Relaxed structures: F-43m BP(110) on F-43m ZnTe(110)

2 cells of BP(110) on 1 of ZnTe(110), with [001] along [1-10]; the film is strained by −5.0% and −5.0% in the plane and +1.9% along its normal. The learned potential PET-MAD placed the film on the substrate, for up to three pairs of terminations. DFT then relaxed up to 6 Å on each side of the interface, with the rest of the substrate held and the rest of the film rigid, and the same atoms of each slab alone.

The strained slab of F-43m BP(110) alone (28 B and 28 P atoms), relaxed in r2SCAN+rVV10:
56
Lattice="4.303 0 0 0 6.0853 0 0 0 35.84" pbc="T T F"
P 0.342 2.986 7.079
P 0.341 6.029 7.078
B 1.295 1.464 7.622
B 1.295 4.508 7.622
B 3.746 2.987 8.921
B 3.746 6.029 8.921
P 2.633 1.465 8.954
P 2.633 4.508 8.954
B 1.599 1.466 10.603
P 0.485 2.987 10.568
B 1.598 4.508 10.603
P 0.485 6.03 10.567
P 2.643 1.466 12.22
B 3.753 2.987 12.211
P 2.643 4.509 12.22
B 3.753 6.03 12.21
B 1.603 1.466 13.843
P 0.49 2.987 13.843
B 1.603 4.509 13.843
P 0.49 6.03 13.843
P 2.642 1.466 15.473
B 3.754 2.987 15.474
P 2.642 4.508 15.473
B 3.754 6.03 15.474
B 1.603 1.466 17.104
P 0.49 2.987 17.104
B 1.603 4.509 17.104
P 0.49 6.03 17.104
P 2.642 1.466 18.735
B 3.754 2.987 18.735
P 2.642 4.508 18.735
B 3.754 6.03 18.735
B 1.603 1.466 20.365
P 0.49 2.987 20.365
B 1.603 4.509 20.365
P 0.49 6.03 20.365
P 2.642 1.466 21.995
B 3.754 2.987 21.996
P 2.642 4.508 21.995
B 3.754 6.03 21.996
B 1.603 1.466 23.627
P 0.49 2.987 23.626
B 1.603 4.509 23.627
P 0.49 6.03 23.626
B 3.756 2.99 25.239
B 3.756 6.033 25.239
P 2.638 1.469 25.268
P 2.638 4.512 25.268
B 1.602 1.466 26.926
P 0.487 2.987 26.881
B 1.602 4.509 26.926
P 0.487 6.03 26.881
B 3.459 2.987 28.208
B 3.459 6.029 28.208
P 2.518 1.465 28.746
P 2.518 4.508 28.746
